Relaxed structures: P4/nmm BaHCl(001) on Pnnm In4Te3(010)

3 cells of BaHCl(001) on 1 of In4Te3(010), with [100] along [001]; the film is strained by +1.8% and −2.1% in the plane and +0.2% along its normal. The learned potential PET-MAD placed the film on the substrate, for up to three pairs of terminations. DFT then relaxed up to 6 Å on each side of the interface, with the rest of the substrate held and the rest of the film rigid, and the same atoms of each slab alone.

The interface (18 Ba, 18 Cl, 18 H, 24 In and 18 Te atoms), relaxed in r2SCAN+rVV10:
96
Lattice="4.45 0 0 0 12.8343 0 0 0 61.44" pbc="T T F"
Te 4.448 8.245 6.777
In 4.447 11.348 7.199
In 2.222 8.19 8.536
Te 2.225 10.954 9.557
In 2.232 6.761 10.93
Te 2.233 1.772 11.328
In 4.448 10.904 11.525
Te 0.005 8.155 12.296
In 2.22 4.37 12.45
In 0.011 0.576 12.795
Te 0 4.62 14.322
Te 2.225 10.923 14.634
In 2.225 7.755 14.706
In 0 1.874 15.259
In 0 10.96 16.423
Te 2.225 1.911 17.047
In 2.225 5.079 16.975
Te 0 8.214 17.359
In 0 12.512 18.74
In 2.225 8.41 19.229
Te 0 4.664 19.396
Te 2.225 11.081 20.174
In 0 1.993 20.341
In 2.225 6.095 20.831
Te 2.225 1.797 22.211
Te 0 8.328 22.523
In 0 11.496 22.595
In 2.225 4.543 23.148
In 2.225 8.291 24.312
In 0 1.338 24.864
Te 0 4.506 24.936
Te 2.225 11.037 25.248
In 2.224 7.026 26.813
In 0 10.799 27.091
Te 2.224 1.849 27.272
In 2.223 4.563 28.201
Te 4.449 8.26 28.277
In 4.449 0.377 28.543
Te 4.448 4.602 30.159
In 4.447 1.796 30.912
Te 2.222 1.637 32.65
In 2.222 4.689 32.662
Cl 4.444 3.966 35.163
Cl 4.443 8.182 35.249
Cl 4.444 12.43 35.344
Ba 2.218 1.753 36.258
Ba 2.218 6.09 36.282
Ba 2.218 10.325 36.254
H 4.443 1.799 37.742
H 2.218 3.922 37.748
H 4.443 6.049 37.76
H 2.218 8.202 37.785
H 4.443 10.311 37.765
H 2.218 12.456 37.782
Ba 4.443 12.466 39.229
Ba 4.443 3.913 39.257
Ba 4.443 8.197 39.258
Cl 2.218 1.775 40.25
Cl 2.218 6.053 40.25
Cl 2.218 10.331 40.25
Cl 4.443 3.914 42.457
Cl 4.443 8.192 42.457
Cl 4.443 12.47 42.457
Ba 2.218 1.775 43.455
Ba 2.218 6.053 43.455
Ba 2.218 10.331 43.455
H 4.443 1.775 44.955
H 2.218 3.914 44.955
H 4.443 6.053 44.955
H 2.218 8.192 44.955
H 4.443 10.331 44.955
H 2.218 12.47 44.955
Ba 4.443 3.914 46.455
Ba 4.443 8.192 46.455
Ba 4.443 12.47 46.455
Cl 2.218 1.775 47.453
Cl 2.218 6.053 47.453
Cl 2.218 10.331 47.453
Cl 4.443 3.914 49.66
Cl 4.443 8.192 49.66
Cl 4.443 12.47 49.66
Ba 2.215 1.777 50.651
Ba 2.215 6.055 50.651
Ba 2.215 10.333 50.651
H 4.444 1.771 52.137
H 4.444 6.05 52.137
H 4.444 10.328 52.137
H 2.215 3.912 52.15
H 2.215 8.19 52.15
H 2.215 12.468 52.15
Ba 4.447 3.914 53.643
Ba 4.447 8.192 53.643
Ba 4.447 12.47 53.643
Cl 2.221 1.777 54.682
Cl 2.221 6.055 54.682
Cl 2.221 10.334 54.682

The strained slab of P4/nmm BaHCl(001) alone (18 Ba, 18 Cl and 18 H atoms), relaxed in r2SCAN+rVV10:
54
Lattice="4.45 0 0 0 12.8343 0 0 0 33.6" pbc="T T F"
Cl 4.442 3.882 7.074
Cl 4.441 8.163 7.073
Cl 4.443 12.443 7.08
Ba 2.217 1.746 8.115
Ba 2.216 6.025 8.106
Ba 2.217 10.3 8.117
H 4.44 1.744 9.608
H 2.216 3.882 9.616
H 4.439 6.021 9.602
H 2.215 8.155 9.617
H 4.439 10.297 9.607
H 2.216 12.435 9.62
Ba 4.443 3.886 11.102
Ba 4.442 8.16 11.107
Ba 4.442 12.441 11.104
Cl 2.215 1.742 12.095
Cl 2.215 6.02 12.095
Cl 2.215 10.298 12.095
Cl 4.44 3.881 14.302
Cl 4.44 8.159 14.302
Cl 4.44 12.437 14.302
Ba 2.215 1.742 15.3
Ba 2.215 6.02 15.3
Ba 2.215 10.298 15.3
H 4.44 1.742 16.8
H 2.215 3.881 16.8
H 4.44 6.02 16.8
H 2.215 8.159 16.8
H 4.44 10.298 16.8
H 2.215 12.437 16.8
Ba 4.44 3.881 18.3
Ba 4.44 8.159 18.3
Ba 4.44 12.437 18.3
Cl 2.215 1.742 19.298
Cl 2.215 6.02 19.298
Cl 2.215 10.298 19.298
Cl 4.44 3.881 21.505
Cl 4.44 8.159 21.505
Cl 4.44 12.437 21.505
Ba 2.212 1.744 22.496
Ba 2.212 6.022 22.496
Ba 2.212 10.3 22.496
H 4.44 1.738 23.982
H 2.212 3.879 23.995
H 4.44 6.016 23.982
H 2.212 8.157 23.995
H 4.44 10.295 23.982
H 2.212 12.435 23.995
Ba 4.444 3.881 25.487
Ba 4.444 8.159 25.487
Ba 4.444 12.437 25.487
Cl 2.218 1.744 26.527
Cl 2.218 6.022 26.527
Cl 2.218 10.301 26.527
